Relaxed structures from a DFT study of randomly placed Ta atoms on Si sites in TaSi2 (P6222); 3.2 per 100 lattice sites, or 5% of the Si sites

They can include metastable forms, forms that only their symmetry keeps from distorting, and reference structures, such as a clean host or a free molecule. Many lattices were held, and may come from another functional. Learned potentials proposed many of the starting structures, and made any amorphous part.

A periodic cell (120 Si and 69 Ta atoms), relaxed in PBEsol with the lattice free:
189
Lattice="-11.9229 4.1275 0.0009 2.3863 4.1294 -13.2831 -7.1567 -12.392 -6.6424" pbc="T T T"
Ta -10.719 -6.199 -18.811
Ta -5.979 -6.201 -18.83
Si -13.046 -4.791 -18.825
Si -8.298 -4.794 -18.825
Si -15.521 -3.416 -18.807
Ta -7.154 -8.261 -16.6
Si -9.538 -6.948 -16.603
Si -4.757 -6.933 -16.59
Si -11.902 -5.455 -16.604
Si -7.155 -5.46 -16.618
Ta -14.309 -4.212 -16.608
Ta -9.553 -4.137 -16.631
Ta -4.821 -4.134 -16.634
Si -11.942 -2.803 -16.642
Si -7.147 -2.815 -16.629
Ta -2.352 -2.63 -16.625
Ta -14.316 -1.441 -16.606
Si -9.537 -1.321 -16.624
Si -4.749 -1.334 -16.636
Ta -11.864 0.007 -16.622
Si -8.289 -3.509 -14.467
Si -8.402 -0.626 -14.455
Si -8.396 -8.93 -14.385
Si -10.678 -7.6 -14.392
Si -5.923 -7.612 -14.393
Ta -13.105 -6.192 -14.402
Ta -8.348 -6.214 -14.409
Si -15.568 -4.795 -14.394
Si -10.775 -4.79 -14.397
Si -6.015 -4.8 -14.392
Si -3.527 -3.493 -14.41
Si -13.087 -3.424 -14.406
Ta -10.709 -2.083 -14.423
Ta -5.982 -2.06 -14.414
Si -3.612 -0.714 -14.393
Si -13.147 -0.642 -14.39
Si -10.675 0.663 -14.383
Si -5.914 0.65 -14.379
Ta -8.341 2.073 -14.379
Ta -3.571 2.058 -14.377
Si -6.006 3.464 -14.368
Ta -3.617 -6.221 -14.289
Si -1.126 0.662 -14.341
Ta -13.082 2.083 -14.271
Si -10.79 3.49 -14.344
Si -8.272 4.808 -14.334
Ta -10.717 6.196 -14.343
Ta -8.344 -2.075 -12.354
Si -10.678 -8.916 -12.172
Si -5.921 -8.937 -12.177
Si -13.159 -7.599 -12.181
Si -8.401 -7.61 -12.19
Ta -15.496 -6.186 -12.212
Ta -10.736 -6.198 -12.186
Ta -5.964 -6.209 -12.191
Si -13.062 -4.789 -12.195
Si -8.273 -4.788 -12.191
Si -3.511 -4.775 -12.179
Si -5.997 -3.489 -12.222
Si -10.759 -3.435 -12.183
Ta -13.126 -2.085 -12.17
Ta -3.573 -2.058 -12.165
Si -10.704 -0.654 -12.235
Si -5.932 -0.705 -12.174
Si -13.195 0.631 -12.176
Si -8.415 0.647 -12.176
Si -3.62 0.651 -12.171
Ta -10.734 2.07 -12.19
Ta -5.95 2.054 -12.172
Ta -1.192 2.075 -12.153
Si -8.287 3.478 -12.183
Si -3.527 3.462 -12.159
Si 1.246 3.48 -12.158
Si -10.775 4.798 -12.153
Si -5.997 4.789 -12.165
Si -1.239 4.792 -12.164
Si -15.556 -3.497 -12.146
Si -1.147 -0.646 -12.122
Ta -8.337 6.211 -12.141
Si -7.165 -11.079 -9.959
Si -9.544 -9.586 -9.96
Ta -11.919 -8.264 -9.957
Ta -7.164 -8.264 -9.984
Si -14.326 -6.97 -9.992
Si -9.543 -6.964 -9.976
Si -4.782 -6.949 -9.989
Si -16.702 -5.472 -9.98
Si -11.939 -5.45 -9.976
Si -7.153 -5.449 -9.986
Ta -14.304 -4.148 -9.975
Ta -4.746 -4.141 -10.004
Si -2.393 -2.823 -9.975
Ta -7.129 -2.661 -9.964
Ta -9.555 -1.468 -9.985
Si -14.313 -1.332 -9.972
Ta -11.941 0.003 -10.017
Ta -2.387 0.012 -9.951
Si -9.567 1.302 -10.005
Si -4.744 1.315 -9.952
Si 0.003 1.319 -9.959
Si -11.904 2.824 -9.99
Si -7.137 2.845 -9.997
Si -2.384 2.813 -9.951
Ta -9.53 4.124 -9.982
Ta -4.761 4.136 -9.955
Si -7.14 5.439 -9.959
Si -9.558 6.943 -9.957
Ta -9.576 -4.226 -9.949
Si -11.92 -2.811 -9.943
Si -4.765 -1.319 -9.924
Ta -7.113 0.105 -9.941
Ta -8.323 2.018 -7.859
Si -8.399 -8.926 -7.764
Si -15.428 -7.629 -7.764
Si -10.683 -7.597 -7.752
Si -5.903 -7.63 -7.798
Ta -17.887 -6.21 -7.769
Ta -13.129 -6.207 -7.77
Ta -8.343 -6.202 -7.77
Ta -3.601 -6.192 -7.797
Si -15.578 -4.782 -7.796
Si -6.037 -4.738 -7.828
Si -13.078 -3.485 -7.781
Ta -1.18 -2.032 -7.845
Si -13.166 -0.688 -7.792
Si -10.72 0.623 -7.78
Ta 1.179 2.071 -7.753
Si -10.728 3.464 -7.756
Si -8.292 4.801 -7.789
Ta -10.733 -10.327 -7.739
Si -13.16 -8.923 -7.744
Si -10.804 -4.802 -7.721
Si -3.498 -3.468 -7.716
Si -8.361 -3.416 -7.737
Si -8.336 -0.734 -7.744
Si -3.6 -0.659 -7.731
Si -5.879 0.663 -7.706
Si -1.131 0.66 -7.743
Ta -3.557 2.067 -7.739
Si -6.029 3.465 -7.728
Ta -10.776 -2.09 -7.635
Ta -5.894 -2.047 -7.623
Ta -6.013 -6.18 -5.672
Si -5.922 -8.902 -5.566
Si -8.405 -7.601 -5.577
Ta -15.468 -6.21 -5.647
Si -13.071 -4.803 -5.574
Si -8.31 -4.785 -5.553
Si -15.554 -3.503 -5.574
Ta -13.111 -2.101 -5.581
Si -13.158 -7.6 -5.548
Ta -10.734 -6.207 -5.532
Si -3.593 -4.862 -5.534
Si -10.786 -3.484 -5.49
Si -6.053 -3.484 -5.509
Ta -8.365 -2.055 -5.486
Ta -3.61 -2.055 -5.468
Si -1.164 -0.698 -5.54
Si -10.705 -0.637 -5.476
Si -5.914 -0.642 -5.476
Ta -13.132 0.676 -5.519
Si -8.395 0.672 -5.546
Si -3.622 0.669 -5.515
Ta -10.759 2.046 -5.53
Ta -5.94 2.063 -5.489
Ta -1.192 2.053 -5.53
Ta -8.409 3.393 -5.539
Si -10.769 4.774 -5.518
Ta -9.517 -4.137 -3.328
Ta -4.773 -4.038 -3.291
Si -11.92 -2.798 -3.312
Si -7.174 -2.808 -3.295
Si -14.293 -1.304 -3.296
Si -9.533 -1.312 -3.286
Si -4.77 -1.296 -3.271
Ta -7.156 -0.006 -3.283
Ta -2.391 0.023 -3.299
Si -4.772 1.326 -3.285
Si -9.519 1.361 -3.296
Si -11.948 2.777 -3.288
Si -7.143 2.792 -3.274
Si -2.388 -2.775 -3.245
Ta -11.9 -0.018 -3.192
Ta -9.576 4.143 -3.228
Si -3.615 -0.654 -1.076
Si -5.909 0.651 -1.081
Si -1.134 0.655 -1.097
Ta -8.337 2.06 -1.074
Si -10.789 3.471 -1.055

A periodic cell (120 Si and 69 Ta atoms), relaxed in PBEsol with the lattice free:
189
Lattice="-2.3877 4.1223 13.2955 11.9193 -4.1388 6.6494 7.1486 12.3914 -0.0103" pbc="T T T"
Ta 3.563 2.062 1.108
Si 3.519 4.779 1.132
Ta 5.946 6.203 1.102
Si 5.925 8.959 1.096
Si 1.132 0.624 1.151
Si 4.767 -1.327 3.302
Si 4.759 1.32 3.318
Si 2.377 2.803 3.339
Si 7.151 2.81 3.316
Ta 4.766 4.12 3.316
Ta 9.533 4.144 3.316
Si 7.146 5.435 3.303
Si 4.749 6.932 3.318
Si 9.541 6.936 3.31
Ta 7.148 8.193 3.304
Si 4.776 9.572 3.349
Si 9.508 9.587 3.283
Ta 7.132 10.935 3.293
Ta 2.403 0.003 3.36
Si 0.007 1.307 3.391
Si 2.392 5.422 3.38
Ta 8.318 -2.075 5.479
Ta 10.799 -0.76 5.527
Si 5.896 -0.64 5.481
Si 8.394 0.641 5.527
Ta 5.963 2.064 5.523
Ta 10.692 2.07 5.541
Si 3.534 3.463 5.541
Si 8.277 3.467 5.527
Si 6.016 4.774 5.5
Si 10.777 4.779 5.545
Ta 3.581 6.191 5.546
Ta 8.342 6.2 5.509
Si 5.889 7.612 5.51
Si 10.661 7.599 5.543
Si 13.177 8.864 5.461
Si 8.363 8.964 5.522
Ta 10.735 10.319 5.514
Si 6.011 13.04 5.542
Si 3.626 0.66 5.552
Ta 1.202 2.071 5.574
Ta 13.19 3.387 5.6
Si 1.241 4.789 5.558
Si 15.48 7.573 5.566
Si 3.623 8.911 5.551
Ta 5.911 10.33 5.635
Si 8.299 11.729 5.566
Ta 13.087 6.169 5.69
Ta 5.914 6.19 7.649
Ta 13.061 10.332 7.61
Si 8.374 -0.728 7.747
Si 5.881 0.654 7.718
Si 10.8 3.456 7.741
Si 8.296 4.778 7.71
Si 17.897 7.586 7.7
Si 10.665 8.913 7.73
Si 15.477 8.898 7.678
Si 10.757 11.719 7.739
Si 13.114 -0.68 7.768
Si 10.679 0.655 7.801
Ta 8.335 2.045 7.755
Ta 3.558 2.056 7.751
Si 1.234 3.474 7.768
Si 6.012 3.481 7.761
Si 15.482 3.454 7.751
Si 3.526 4.784 7.753
Ta 1.194 6.19 7.761
Ta 10.724 6.198 7.769
Ta 15.478 6.164 7.772
Si 8.355 7.549 7.757
Si 3.611 7.594 7.758
Si 13.173 7.631 7.826
Si 5.894 8.901 7.771
Ta 3.579 10.312 7.769
Ta 8.335 10.314 7.771
Si 6.015 11.744 7.788
Si 8.278 13.049 7.761
Ta 5.96 14.463 7.767
Ta 10.721 -2.103 7.871
Ta 13.106 2.009 7.898
Si 13.054 4.779 7.855
Ta 9.549 4.113 9.932
Ta 16.686 8.245 9.943
Ta 14.326 9.708 9.905
Si 11.938 11.057 9.913
Si 9.517 -1.295 10.039
Ta 11.917 -0.025 10.017
Ta 7.143 0.079 9.957
Si 4.751 1.313 9.955
Si 9.541 1.308 9.977
Si 2.381 2.812 9.966
Si 7.143 2.815 9.963
Si 11.909 2.825 10.027
Ta -0.009 4.136 9.966
Ta 4.747 4.113 9.998
Ta 14.31 4.112 10.015
Si 11.906 5.441 9.992
Si 2.381 5.452 9.971
Ta 7.143 5.581 9.969
Si 4.777 6.92 9.952
Si 9.51 6.93 9.994
Si 14.31 6.935 9.992
Ta 2.382 8.244 9.975
Ta 11.886 8.235 9.994
Ta 7.144 8.314 9.979
Si 4.751 9.57 9.972
Si 9.537 9.575 9.956
Si 7.144 11.075 9.972
Ta 4.756 12.392 9.976
Ta 9.534 12.38 9.958
Si 7.15 13.717 9.963
Ta 10.719 10.327 12.14
Si 13.07 11.69 12.12
Si 6.018 13.025 12.138
Si 10.68 -0.662 12.225
Si 8.402 0.642 12.204
Ta 5.955 2.049 12.176
Ta 10.714 2.054 12.196
Si -1.26 3.471 12.155
Si 3.518 3.471 12.195
Si 8.285 3.482 12.159
Si 13.055 3.454 12.211
Si 1.239 4.778 12.185
Si 5.983 4.777 12.221
Si 10.762 4.792 12.19
Ta 3.554 6.196 12.19
Ta 13.114 6.166 12.184
Si 5.929 7.546 12.19
Si 1.133 7.597 12.191
Si 10.674 7.605 12.198
Si 15.441 7.593 12.185
Si 3.628 8.909 12.188
Si 8.401 8.915 12.198
Si 13.169 8.89 12.16
Ta 5.949 10.307 12.178
Si 3.524 11.731 12.184
Si 8.291 11.715 12.167
Si 10.779 13.05 12.161
Ta 8.344 14.447 12.157
Ta 8.374 6.201 12.277
Ta 15.534 10.307 12.266
Ta 13.134 10.308 14.312
Si 10.753 11.733 14.337
Ta 5.986 14.431 14.278
Si 8.398 -0.662 14.434
Si 5.907 0.615 14.394
Si 10.674 0.662 14.412
Ta 3.58 2.075 14.379
Ta 8.336 2.054 14.375
Si 1.229 3.454 14.393
Si 6.012 3.467 14.382
Si 10.793 3.466 14.365
Si 3.513 4.793 14.394
Si 8.26 4.763 14.394
Si 13.064 4.787 14.408
Ta 5.959 6.192 14.423
Ta 10.729 6.198 14.387
Si 3.62 7.592 14.401
Si 8.399 7.611 14.434
Si 13.193 7.586 14.351
Si 5.907 8.909 14.39
Si 15.442 8.89 14.421
Si 10.68 8.966 14.377
Ta 8.326 10.318 14.385
Si 6.007 11.716 14.37
Si 8.288 13.038 14.353
Ta 9.566 4.139 16.514
Ta 11.94 8.216 16.515
Si 9.511 1.371 16.614
Si 7.129 2.797 16.567
Si 11.919 2.809 16.602
Ta 4.761 4.124 16.591
Si 7.158 5.413 16.623
Si 11.905 5.476 16.621
Si 9.524 6.927 16.599
Si 14.311 6.931 16.608
Si 14.267 9.587 16.589
Ta 11.882 10.995 16.618
Si 16.684 11.061 16.603
Ta 9.489 12.4 16.558
Ta 14.314 12.388 16.638
Si 11.915 13.722 16.556
Si 9.56 9.558 16.659
Ta 10.783 2.028 18.843
Si 10.725 4.797 18.849
Ta 13.16 6.143 18.833
Si 13.113 8.941 18.796
Ta 15.497 10.307 18.801
Si 8.413 0.658 18.872

A periodic cell (120 Si and 69 Ta atoms), relaxed in PBEsol with the lattice free:
189
Lattice="-4.7823 0.0035 13.3044 11.9128 -4.1303 6.6357 7.1491 12.3862 -0.0056" pbc="T T T"
Si 1.206 0.675 1.111
Si 3.531 4.796 1.127
Ta 8.342 10.328 1.126
Ta 3.591 2.097 1.221
Ta 5.953 6.15 1.231
Si 5.905 8.935 1.171
Si 4.771 -1.318 3.326
Si -0.024 1.376 3.336
Si 2.382 5.457 3.332
Ta 11.909 8.284 3.332
Si 4.751 9.576 3.342
Si 9.52 9.578 3.333
Si 7.15 11.081 3.332
Ta 2.377 0 3.355
Si 4.773 1.301 3.363
Si 2.38 2.837 3.352
Si 7.138 2.813 3.353
Ta 4.763 4.139 3.352
Ta 9.503 4.148 3.446
Si 7.145 5.438 3.384
Si 9.52 6.941 3.353
Si 4.749 6.964 3.364
Ta 7.145 8.264 3.355
Ta 8.331 -2.061 5.535
Si 1.133 -0.665 5.547
Si 5.916 -0.658 5.531
Si 10.659 -0.653 5.513
Si 3.625 0.652 5.548
Si 8.385 0.66 5.515
Ta 5.951 2.062 5.55
Ta 10.715 2.066 5.533
Si 3.52 3.482 5.548
Si 1.205 4.783 5.52
Ta 3.553 6.19 5.548
Si 5.893 7.605 5.545
Si 10.67 7.604 5.531
Si 3.599 8.923 5.533
Si 8.386 8.917 5.545
Si 13.158 8.912 5.535
Ta 5.946 10.332 5.528
Ta 10.724 10.32 5.53
Si -1.143 0.68 5.553
Ta 1.239 2.036 5.552
Si 8.269 3.464 5.583
Si 13.039 3.475 5.563
Si 5.996 4.79 5.556
Si 10.806 4.775 5.563
Ta 8.344 6.193 5.56
Ta 13.114 6.187 5.562
Si 15.419 7.589 5.57
Ta 5.954 -2.06 7.736
Ta 10.734 -2.061 7.723
Si 3.608 -0.666 7.742
Si 8.385 -0.653 7.724
Si 13.176 -0.652 7.726
Si 5.891 0.661 7.732
Si 10.65 0.66 7.707
Ta 3.547 2.07 7.743
Ta 8.322 2.052 7.743
Ta 13.106 2.062 7.75
Si 5.981 3.474 7.741
Si 10.764 3.46 7.749
Si 15.559 3.464 7.739
Si 8.283 4.784 7.739
Ta 1.189 6.22 7.739
Ta 5.95 6.198 7.741
Ta 10.711 6.193 7.729
Si 3.62 7.607 7.714
Si 8.375 7.601 7.748
Si 13.153 7.603 7.734
Si 5.899 8.923 7.739
Si 10.669 8.917 7.731
Si 15.454 8.921 7.727
Ta 8.335 10.321 7.747
Si 6.02 11.725 7.726
Si 1.123 0.65 7.772
Ta -1.215 2.023 7.844
Si 1.183 3.483 7.755
Si 3.505 4.791 7.757
Si 13.052 4.782 7.758
Ta 15.487 6.194 7.768
Si 17.936 7.614 7.783
Ta 3.59 10.319 7.763
Si 7.143 -2.819 9.92
Si 4.751 -1.329 9.938
Si 9.509 -1.322 9.902
Ta -2.412 -0.015 9.883
Ta 7.125 0.007 9.926
Ta 11.929 0.029 9.856
Si 4.737 1.314 9.917
Si 7.137 2.844 9.921
Ta 4.75 4.132 9.946
Ta 9.519 4.127 9.926
Si 7.142 5.432 9.925
Si 11.889 5.437 9.914
Si 4.76 6.948 9.936
Si 9.533 6.95 9.915
Si 14.289 6.96 9.928
Ta 2.405 8.273 9.875
Ta 7.144 8.265 9.946
Ta 11.903 8.255 9.922
Si 9.527 9.575 9.948
Ta 2.377 -0.018 9.958
Si 0.025 1.319 9.982
Si 9.538 1.3 9.966
Si 2.372 2.822 9.952
Si 11.905 2.805 9.951
Ta 0 4.131 9.996
Ta 14.289 4.132 9.954
Si 2.358 5.494 9.976
Ta 16.674 8.251 9.953
Si 4.768 9.581 9.979
Si 7.126 11.081 9.994
Ta 8.312 -2.076 12.118
Si 5.886 -0.657 12.134
Si 8.363 0.656 12.137
Ta 5.959 2.025 12.06
Si 8.271 3.446 12.15
Ta 8.34 6.236 12.063
Ta 13.09 6.167 12.058
Si 13.14 8.937 12.113
Ta 3.547 -2.054 12.165
Si 1.135 -0.661 12.189
Ta 10.758 -0.72 12.178
Si 3.618 0.642 12.157
Ta -1.271 0.722 12.206
Ta 1.215 2.092 12.175
Ta 10.72 2.076 12.201
Si -1.243 3.454 12.235
Si 3.568 3.453 12.191
Si 13.041 3.469 12.158
Si 1.238 4.812 12.23
Si 6.039 4.813 12.167
Si 10.704 4.788 12.156
Ta 3.632 6.159 12.182
Ta 1.282 7.527 12.217
Si 5.915 7.616 12.159
Si 10.712 7.604 12.157
Si 15.402 7.591 12.175
Si 3.602 8.919 12.175
Si 8.386 8.924 12.175
Ta 5.936 10.305 12.235
Si 3.53 11.746 12.184
Si 8.282 -3.461 14.347
Ta 5.95 -2.02 14.348
Si 13.033 4.822 14.335
Si 3.611 -0.68 14.397
Si 8.401 -0.664 14.365
Si 1.09 0.651 14.393
Si 5.888 0.674 14.367
Si 10.671 0.678 14.443
Ta 3.477 2.01 14.405
Ta 8.34 2.01 14.386
Ta 5.813 3.392 14.396
Si 1.211 3.471 14.434
Si 10.751 3.491 14.44
Ta 8.366 4.836 14.394
Ta 5.905 6.25 14.414
Ta 10.713 6.204 14.393
Si 3.553 7.592 14.413
Si 8.365 7.574 14.382
Ta 13.046 7.56 14.39
Si 5.888 8.917 14.43
Si 10.685 8.919 14.418
Ta 8.341 10.308 14.406
Si -1.161 -0.676 14.466
Si 3.507 4.777 14.475
Si 7.102 -2.841 16.567
Si 4.75 -1.329 16.617
Ta 2.375 -0.005 16.613
Ta 7.141 -0.015 16.624
Si 9.518 1.313 16.623
Si 4.78 1.369 16.604
Si 7.16 2.825 16.615
Si 11.911 2.798 16.598
Si 7.109 5.457 16.639
Si 9.48 6.898 16.63
Si 14.296 6.911 16.646
Si 9.513 9.579 16.623
Si 9.546 -1.34 16.66
Ta 9.553 4.112 16.739
Si 11.948 5.48 16.652
Ta 11.861 8.27 16.721
Ta 8.261 -2.029 18.824
Si 8.377 0.677 18.838
Ta 10.699 2.049 18.822
Si 6.003 -3.484 18.86
Si 10.795 4.791 18.886
Ta 13.11 6.217 18.904
